Relaxed structures: Pnma InSbS3(001) on P-3m1 SnS2(0001)

2 cells of InSbS3(001) on 6 of SnS2(0001), with [010] along [11-20]; the film is strained by +2.2% and −4.3% in the plane and +0.7% along its normal. The learned potential PET-MAD placed the film on the substrate, for up to three pairs of terminations. DFT then relaxed up to 6 Å on each side of the interface, with the rest of the substrate held and the rest of the film rigid, and the same atoms of each slab alone.

The interface (12 In, 84 S, 12 Sb and 24 Sn atoms), relaxed in r2SCAN+rVV10:
132
Lattice="3.6639 0 0 0 19.0385 0 0 0 56" pbc="T T F"
S 1.834 1.06 6.764
S 0.002 4.234 6.764
S 1.834 7.407 6.764
S 0.002 10.58 6.764
S 1.834 13.753 6.764
S 0.002 16.926 6.764
Sn 0.002 0.003 8.228
Sn 1.834 3.176 8.228
Sn 0.002 6.349 8.228
Sn 1.834 9.523 8.228
Sn 0.002 12.696 8.228
Sn 1.834 15.869 8.228
S 0 2.118 9.691
S 1.832 5.292 9.691
S 0 8.465 9.691
S 1.832 11.638 9.691
S 0 14.811 9.691
S 1.832 17.984 9.691
S 1.832 1.058 12.689
S 0 4.231 12.689
S 1.832 7.404 12.689
S 0 10.577 12.689
S 1.832 13.75 12.689
S 0 16.923 12.689
Sn 0 0 14.152
Sn 1.832 3.173 14.152
Sn 0 6.346 14.152
Sn 1.832 9.519 14.152
Sn 0 12.692 14.152
Sn 1.832 15.865 14.152
S 0 2.115 15.616
S 1.832 5.288 15.616
S 0 8.461 15.616
S 1.832 11.635 15.616
S 0 14.808 15.616
S 1.832 17.981 15.616
S 1.832 1.058 18.617
S 0 4.231 18.617
S 1.832 7.404 18.617
S 0 10.577 18.617
S 1.832 13.75 18.617
S 0 16.923 18.617
Sn 0 0 20.08
Sn 1.832 3.173 20.08
Sn 0 6.346 20.08
Sn 1.832 9.519 20.08
Sn 0 12.692 20.08
Sn 1.832 15.865 20.08
S 0 2.115 21.544
S 1.832 5.288 21.544
S 0 8.461 21.544
S 1.832 11.635 21.544
S 0 14.808 21.544
S 1.832 17.981 21.544
S 1.839 1.061 24.436
S 0.008 4.236 24.484
S 0.009 16.875 24.529
S 1.847 7.407 24.566
S 0.015 10.58 24.593
S 1.846 13.718 24.601
Sn 0.007 0.008 25.897
Sn 1.839 3.156 25.931
Sn 0.013 6.316 26.002
Sn 1.849 9.519 26.044
Sn 1.843 15.856 26.03
Sn 0.015 12.684 26.083
S 0.007 2.092 27.391
S 1.843 5.22 27.432
S 1.836 18.042 27.392
S 0.021 8.445 27.49
S 1.847 11.62 27.547
S 0.014 14.821 27.511
S 1.925 6.931 30.207
S 1.927 16.297 30.203
Sb 0.096 17.807 31.108
Sb 0.092 8.404 31.151
S 0.095 3.785 31.319
S 0.096 13.227 31.344
In 1.927 5.251 32.297
In 1.929 14.705 32.31
S 1.927 0.618 32.844
S 1.927 10.13 32.877
S 0.094 7.056 33.212
S 0.095 16.536 33.199
In 0.096 2.478 33.515
In 0.096 11.981 33.558
S 1.928 3.923 34.534
S 1.928 13.437 34.561
Sb 1.928 8.971 35.129
Sb 1.928 18.509 35.106
S 0.096 1.036 35.839
S 0.096 10.556 35.839
S 0.097 5.784 36.914
S 0.097 15.304 36.914
Sb 1.929 4.223 37.682
Sb 1.929 13.742 37.682
S 1.933 8.688 38.16
S 1.933 18.207 38.16
In 0.099 7.232 39.173
In 0.099 16.751 39.173
S 0.098 2.444 39.527
S 0.098 11.963 39.527
S 1.929 5.432 39.922
S 1.929 14.952 39.922
In 1.929 0.64 40.279
In 1.929 10.159 40.279
S 0.096 8.71 41.291
S 0.096 18.229 41.291
Sb 0.099 3.648 41.768
Sb 0.099 13.167 41.768
S 1.931 2.085 42.539
S 1.931 11.604 42.539
S 1.933 6.841 43.64
S 1.933 16.36 43.64
Sb 0.102 8.416 44.359
Sb 0.102 17.935 44.359
S 0.1 3.942 44.89
S 0.1 13.462 44.89
In 1.933 5.385 45.912
In 1.933 14.904 45.912
S 1.933 0.817 46.264
S 1.933 10.337 46.264
S 0.101 7.245 46.592
S 0.101 16.764 46.592
In 0.102 2.632 47.142
In 0.102 12.151 47.142
S 1.934 4.095 48.105
S 1.934 13.614 48.105
Sb 1.935 9.024 48.347
Sb 1.935 18.543 48.347
S 0.1 0.976 49.309
S 0.1 10.495 49.309

The strained slab of Pnma InSbS3(001) alone (12 In, 36 S and 12 Sb atoms), relaxed in r2SCAN+rVV10:
60
Lattice="3.6639 0 0 0 19.0385 0 0 0 33.6" pbc="T T F"
S 1.931 6.84 7.186
S 1.931 16.359 7.184
Sb 0.099 8.299 8.155
Sb 0.099 17.816 8.154
S 0.099 3.72 8.403
S 0.099 13.24 8.403
In 1.931 5.192 9.354
In 1.931 14.713 9.354
S 1.93 0.59 9.931
S 1.93 10.111 9.932
S 0.099 6.996 10.233
S 0.099 16.516 10.234
In 0.099 2.444 10.611
In 0.099 11.965 10.611
S 1.931 3.897 11.616
S 1.931 13.418 11.616
Sb 1.93 8.954 12.176
Sb 1.93 18.473 12.176
S 0.098 1.001 12.903
S 0.098 10.521 12.903
S 0.099 5.749 13.978
S 0.099 15.268 13.978
Sb 1.931 4.188 14.746
Sb 1.931 13.707 14.746
S 1.935 8.653 15.224
S 1.935 18.172 15.224
In 0.101 7.197 16.237
In 0.101 16.716 16.237
S 0.1 2.409 16.591
S 0.1 11.928 16.591
S 1.931 5.397 16.986
S 1.931 14.916 16.986
In 1.931 0.605 17.344
In 1.931 10.124 17.344
S 0.098 8.675 18.355
S 0.098 18.194 18.355
Sb 0.101 3.612 18.832
Sb 0.101 13.132 18.832
S 1.933 2.05 19.603
S 1.933 11.569 19.603
S 1.935 6.806 20.704
S 1.935 16.325 20.704
Sb 0.104 8.381 21.423
Sb 0.104 17.9 21.423
S 0.102 3.907 21.954
S 0.102 13.427 21.954
In 1.935 5.35 22.976
In 1.935 14.869 22.976
S 1.935 0.782 23.328
S 1.935 10.301 23.328
S 0.103 7.21 23.656
S 0.103 16.729 23.656
In 0.104 2.597 24.206
In 0.104 12.116 24.206
S 1.936 4.06 25.17
S 1.936 13.579 25.17
Sb 1.937 8.988 25.411
Sb 1.937 18.508 25.411
S 0.102 0.941 26.373
S 0.102 10.46 26.373
